Relaxed structures: I4/mmm In(101) on I4/mcm Ta2Si(112)

9 cells of In(101) on 2 of Ta2Si(112), with [1-1-1] along [1-31]; the film is strained by +1.3% and +0.7% in the plane and −1.6% along its normal. The learned potential PET-MAD placed the film on the substrate, for up to three pairs of terminations. DFT then relaxed up to 6 Å on each side of the interface, with the rest of the substrate held and the rest of the film rigid, and the same atoms of each slab alone.

The interface (In45Si24Ta48), relaxed in r2SCAN+rVV10:
117
Lattice="5.0281 8.7009 0 -5.0281 8.7009 0 0 0 38.4" pbc="T T F"
Si -1.731 4.392 7.067
Si -1.726 8.662 7.064
Si 3.303 8.662 7.064
Si -1.731 13.093 7.067
Ta 0.773 3.519 7.333
Ta -4.251 9.54 7.335
Ta 0.777 9.54 7.335
Ta 0.773 12.22 7.333
Ta -0.479 6.526 7.959
Ta -0.479 15.227 7.959
Ta -1.872 10.877 8.501
Ta 3.156 10.877 8.501
Si -0.645 4.323 9.326
Ta 1.884 5.106 9.289
Ta -3.143 7.946 9.284
Ta 1.885 7.946 9.284
Si -0.644 8.732 9.325
Si 4.384 8.732 9.325
Si -0.645 13.024 9.326
Ta 1.884 13.807 9.289
Ta 0.73 2.176 10.044
Ta 0.73 10.877 10.044
Ta -0.692 6.528 10.76
Ta -0.692 15.229 10.76
Ta -1.89 3.562 11.469
Si 0.62 4.359 11.47
Si -4.406 8.694 11.47
Si 0.622 8.694 11.47
Ta -1.889 9.488 11.471
Ta 3.139 9.488 11.471
Ta -1.89 12.262 11.469
Si 0.62 13.06 11.47
Ta -3.14 6.526 12.167
Ta 1.888 6.526 12.167
Ta 0.585 2.175 12.922
Ta 0.585 10.876 12.922
Si 1.868 4.351 13.635
Ta -0.646 5.104 13.635
Ta -0.646 7.948 13.635
Ta 4.382 7.948 13.635
Si -3.16 8.701 13.635
Si 1.868 8.701 13.635
Si 1.868 13.051 13.635
Ta -0.646 13.804 13.635
Ta -1.872 10.879 14.379
Ta 3.164 10.873 14.376
Ta -3.188 6.528 15.113
Ta 1.852 6.522 15.113
Ta 0.601 3.612 15.834
Si -1.908 8.689 15.823
Ta 0.61 9.455 15.786
Ta 0.605 12.312 15.805
Si -1.904 13.069 15.83
Si -1.904 4.376 15.855
Si 3.124 8.671 15.86
Ta -4.434 9.435 15.851
Ta -0.583 6.522 16.524
Ta -0.584 15.229 16.55
Ta 3.131 10.872 17.243
Ta -1.988 10.882 17.279
Ta 1.827 5.135 17.971
Ta -3.193 7.904 17.976
Si -0.668 8.751 17.951
Si -0.681 13.018 17.994
Si -0.68 4.34 18.111
Ta 1.801 8.009 18.067
Si 4.347 8.694 18.139
Ta 1.81 13.743 18.077
Ta 0.661 10.876 18.493
Ta 0.668 2.179 18.692
Ta -0.666 6.645 19.292
Ta -0.665 15.113 19.407
In 3.052 10.787 20.146
In -2.064 9.463 20.221
In -2.162 12.319 20.303
In -3.043 6.483 20.744
In 1.865 6.538 20.711
In 0.673 12.647 20.824
In -0.063 4.266 20.9
In -4.909 8.868 20.875
In 0.701 9.107 20.946
In -0.734 15.122 22.642
In 2.644 9.328 23.434
In -2.505 12.285 23.427
In 0.846 6.421 23.544
In -0.821 9.523 23.513
In -0.938 3.466 23.563
In -2.32 6.571 23.565
In -4.035 9.394 23.606
In 0.839 12.324 23.665
In -0.756 1.75 26.081
In -2.432 4.651 26.081
In 0.92 4.651 26.081
In -4.108 7.551 26.081
In -0.756 7.551 26.081
In 2.596 7.551 26.081
In -2.432 10.451 26.081
In 0.92 10.451 26.081
In -0.756 13.351 26.081
In 0.914 2.74 28.663
In -0.762 5.64 28.663
In 2.59 5.64 28.663
In -2.438 8.54 28.663
In 0.914 8.54 28.663
In 4.266 8.54 28.663
In -0.762 11.44 28.663
In 2.59 11.44 28.663
In 0.914 14.341 28.663
In -0.759 3.731 31.344
In -2.435 6.631 31.344
In 0.917 6.631 31.344
In -4.111 9.532 31.344
In -0.759 9.532 31.344
In 2.593 9.532 31.344
In -2.435 12.432 31.344
In 0.917 12.432 31.344
In -0.759 15.332 31.344

The strained slab of I4/mmm In(101) alone (In45), relaxed in r2SCAN+rVV10:
45
Lattice="5.0281 8.7009 0 -5.0281 8.7009 0 0 0 24" pbc="T T F"
In 0.973 2.88 6.752
In -0.703 5.78 6.752
In 2.649 5.78 6.752
In -2.379 8.681 6.752
In 0.973 8.681 6.752
In 4.325 8.681 6.752
In -0.703 11.581 6.752
In 2.649 11.581 6.752
In 0.973 14.481 6.752
In -0.705 3.572 9.416
In -2.381 6.472 9.416
In 0.971 6.472 9.416
In -4.057 9.372 9.416
In -0.705 9.372 9.416
In 2.647 9.372 9.416
In -2.381 12.273 9.416
In 0.971 12.273 9.416
In -0.705 15.173 9.416
In -0.709 1.782 11.985
In -2.385 4.682 11.985
In 0.967 4.682 11.985
In -4.061 7.583 11.985
In -0.709 7.583 11.985
In 2.643 7.583 11.985
In -2.385 10.483 11.985
In 0.967 10.483 11.985
In -0.709 13.383 11.985
In 0.961 2.771 14.566
In -0.716 5.672 14.566
In 2.637 5.672 14.566
In -2.392 8.572 14.566
In 0.961 8.572 14.566
In 4.313 8.572 14.566
In -0.715 11.472 14.566
In 2.637 11.472 14.566
In 0.961 14.373 14.566
In -0.713 3.763 17.248
In -2.389 6.663 17.248
In 0.963 6.663 17.248
In -4.065 9.563 17.248
In -0.713 9.563 17.248
In 2.639 9.563 17.248
In -2.389 12.464 17.248
In 0.963 12.464 17.248
In -0.713 15.364 17.248

The interface (In45Si24Ta48), relaxed in r2SCAN+rVV10:
117
Lattice="5.0281 8.7009 0 -5.0281 8.7009 0 0 0 38.4" pbc="T T F"
Ta -3.119 6.529 7.116
Ta 1.909 6.529 7.116
Si -1.759 4.323 7.251
Si -1.757 8.729 7.252
Si 3.271 8.729 7.252
Si -1.759 13.024 7.251
Ta 0.794 3.595 7.627
Ta -4.233 9.467 7.627
Ta 0.795 9.467 7.627
Ta 0.794 12.296 7.627
Ta -0.569 6.526 8.222
Ta -0.569 15.227 8.222
Ta -1.897 10.878 8.796
Ta 3.132 10.878 8.796
Si -0.648 4.337 9.644
Ta 1.904 5.105 9.625
Ta -3.125 7.948 9.618
Ta 1.904 7.948 9.618
Si -0.649 8.718 9.643
Si 4.379 8.718 9.643
Si -0.648 13.038 9.644
Ta 1.904 13.806 9.625
Ta 0.715 2.176 10.323
Ta 0.715 10.877 10.323
Ta -0.686 6.527 11.118
Ta -0.686 15.228 11.118
Ta -1.89 3.55 11.799
Si 0.619 4.347 11.79
Si -4.408 8.707 11.787
Si 0.62 8.707 11.787
Ta -1.889 9.499 11.802
Ta 3.139 9.499 11.802
Ta -1.89 12.251 11.799
Si 0.619 13.048 11.79
Ta -3.14 6.526 12.492
Ta 1.888 6.526 12.492
Ta 0.585 2.175 13.247
Ta 0.585 10.876 13.247
Si 1.88 4.354 13.97
Ta -0.636 5.097 13.972
Ta -0.638 7.949 13.966
Ta 4.396 7.946 13.97
Si -3.151 8.694 13.975
Si 1.88 8.694 13.969
Si 1.879 13.056 13.974
Ta -0.634 13.804 13.974
Ta -1.875 10.877 14.682
Ta 3.158 10.876 14.676
Ta 1.831 6.522 15.445
Ta -3.2 6.523 15.461
Ta 0.608 3.598 16.143
Si 3.152 8.674 16.148
Ta 0.61 9.446 16.14
Ta 0.603 12.304 16.143
Si -1.896 4.359 16.161
Si -1.892 8.681 16.159
Ta -4.419 9.441 16.153
Si -1.884 13.075 16.159
Ta -0.61 6.522 16.907
Ta -0.584 15.225 16.959
Ta -1.95 10.881 17.553
Ta 3.092 10.853 17.552
Ta 1.827 5.083 18.305
Ta -3.18 7.951 18.337
Ta 1.829 7.952 18.271
Ta 1.828 13.776 18.329
Si -0.681 4.334 18.363
Si -0.67 8.717 18.359
Si 4.332 8.716 18.418
Si -0.705 13.031 18.412
Ta 0.656 2.176 18.902
Ta 0.648 10.891 18.864
In -0.199 6.54 20.122
In 3.406 6.542 20.363
In -1.823 10.243 20.49
In 3.162 11.551 20.477
In -2.956 6.482 20.928
In 1.426 4.013 21.12
In -4.681 8.942 21.063
In 1.299 9.08 21.062
In 0.3 12.751 21.104
In -0.31 2.554 23.323
In -0.44 8.343 23.346
In 3.194 8.265 23.321
In -1.891 5.369 23.483
In 1.303 5.68 23.541
In -1.964 11.189 23.456
In 1.507 11.211 23.531
In -3.533 8.216 23.633
In -0.421 14.178 23.559
In -0.205 4.475 26.089
In -1.881 7.375 26.089
In 1.471 7.375 26.089
In -3.557 10.275 26.089
In -0.205 10.275 26.089
In 3.147 10.275 26.089
In -1.881 13.176 26.089
In 1.471 13.176 26.089
In -0.205 16.076 26.089
In -0.228 0.613 28.67
In -1.904 3.514 28.67
In 1.448 3.514 28.67
In -3.58 6.414 28.67
In -0.228 6.414 28.67
In 3.124 6.414 28.67
In -1.904 9.314 28.67
In 1.448 9.314 28.67
In -0.228 12.214 28.67
In -0.248 2.562 31.351
In -1.924 5.462 31.351
In 1.428 5.462 31.351
In -3.6 8.362 31.351
In -0.248 8.362 31.351
In 3.104 8.362 31.351
In -1.924 11.263 31.351
In 1.428 11.263 31.351
In -0.248 14.163 31.351

The interface (In45Si24Ta48), relaxed in r2SCAN+rVV10:
117
Lattice="5.0281 8.7009 0 -5.0281 8.7009 0 0 0 38.4" pbc="T T F"
Ta -1.964 10.882 6.805
Ta 3.065 10.882 6.805
Ta -3.292 6.527 7.647
Ta 1.736 6.528 7.647
Si -1.799 4.441 7.834
Si -1.8 8.615 7.823
Si 3.228 8.615 7.823
Si -1.799 13.142 7.834
Ta 0.725 3.577 8.025
Ta -4.307 9.48 8.035
Ta 0.721 9.48 8.035
Ta 0.725 12.278 8.025
Ta -0.607 6.53 8.825
Ta -0.607 15.231 8.825
Ta -1.942 10.879 9.448
Ta 3.086 10.879 9.448
Si -0.63 4.324 10.167
Ta 1.909 5.104 10.178
Ta -3.12 7.946 10.172
Ta 1.908 7.946 10.172
Si -0.634 8.73 10.169
Si 4.394 8.73 10.169
Si -0.631 13.025 10.167
Ta 1.909 13.805 10.178
Ta 0.688 2.175 10.853
Ta 0.688 10.876 10.853
Ta -0.7 6.526 11.679
Ta -0.701 15.227 11.679
Ta -1.91 3.597 12.342
Si 0.604 4.351 12.342
Si -4.424 8.701 12.342
Si 0.604 8.701 12.342
Ta -1.91 9.454 12.342
Ta 3.118 9.454 12.342
Ta -1.91 12.298 12.342
Si 0.604 13.051 12.342
Ta -3.14 6.526 13.055
Ta 1.888 6.526 13.055
Ta 0.585 2.175 13.81
Ta 0.585 10.876 13.81
Si 1.866 4.358 14.529
Ta -0.641 5.107 14.534
Ta -0.641 7.941 14.533
Ta 4.379 7.945 14.54
Si -3.16 8.693 14.519
Si 1.866 8.692 14.53
Si 1.869 13.057 14.52
Ta -0.649 13.805 14.541
Ta -1.88 10.878 15.239
Ta 3.148 10.871 15.242
Ta -3.237 6.524 15.994
Ta 1.786 6.523 16.017
Ta 0.615 3.593 16.685
Si -1.888 4.367 16.691
Si -1.886 8.679 16.688
Si 3.12 8.685 16.72
Ta -4.414 9.459 16.669
Ta 0.615 9.453 16.686
Ta 0.613 12.288 16.668
Si -1.909 13.06 16.721
Ta -0.652 6.521 17.532
Ta -0.686 15.223 17.497
Ta -2.128 10.85 18.099
Ta 2.899 10.893 18.1
Ta -3.177 7.877 18.761
Ta 1.852 7.883 18.847
Ta 1.853 13.862 18.766
Si -0.668 4.239 18.911
Ta 1.855 5.156 18.852
Si -0.671 8.799 18.907
Si 4.411 8.835 18.872
Si -0.618 12.908 18.875
In -0.213 15.217 20.585
In -1.659 6.533 20.92
In -1.68 11.661 21.048
In -3.646 9.432 21.12
In 3.341 10.054 21.05
In 1.411 12.294 21.111
In 0.481 3.785 21.337
In 0.451 9.257 21.331
In 1.977 6.537 21.474
In -0.555 15.123 23.725
In -2.264 6.442 23.857
In 2.744 9.32 23.922
In -2.265 12.249 23.948
In -0.733 3.535 23.975
In -4.036 9.309 24.008
In -0.701 9.342 24
In 0.999 12.319 23.996
In 0.994 6.417 24.129
In 1.152 2.445 26.534
In -0.525 5.345 26.534
In 2.828 5.345 26.534
In -2.201 8.245 26.534
In 1.152 8.245 26.534
In 4.504 8.245 26.534
In -0.525 11.146 26.534
In 2.828 11.146 26.534
In 1.151 14.046 26.534
In -0.502 1.484 29.115
In -2.178 4.384 29.115
In 1.174 4.384 29.115
In -3.854 7.284 29.115
In -0.502 7.284 29.115
In 2.85 7.284 29.115
In -2.178 10.185 29.115
In 1.174 10.185 29.115
In -0.502 13.085 29.115
In -0.482 3.432 31.797
In -2.158 6.332 31.797
In 1.194 6.332 31.797
In -3.834 9.233 31.797
In -0.482 9.233 31.797
In 2.87 9.233 31.797
In -2.158 12.133 31.797
In 1.194 12.133 31.797
In -0.482 15.033 31.797
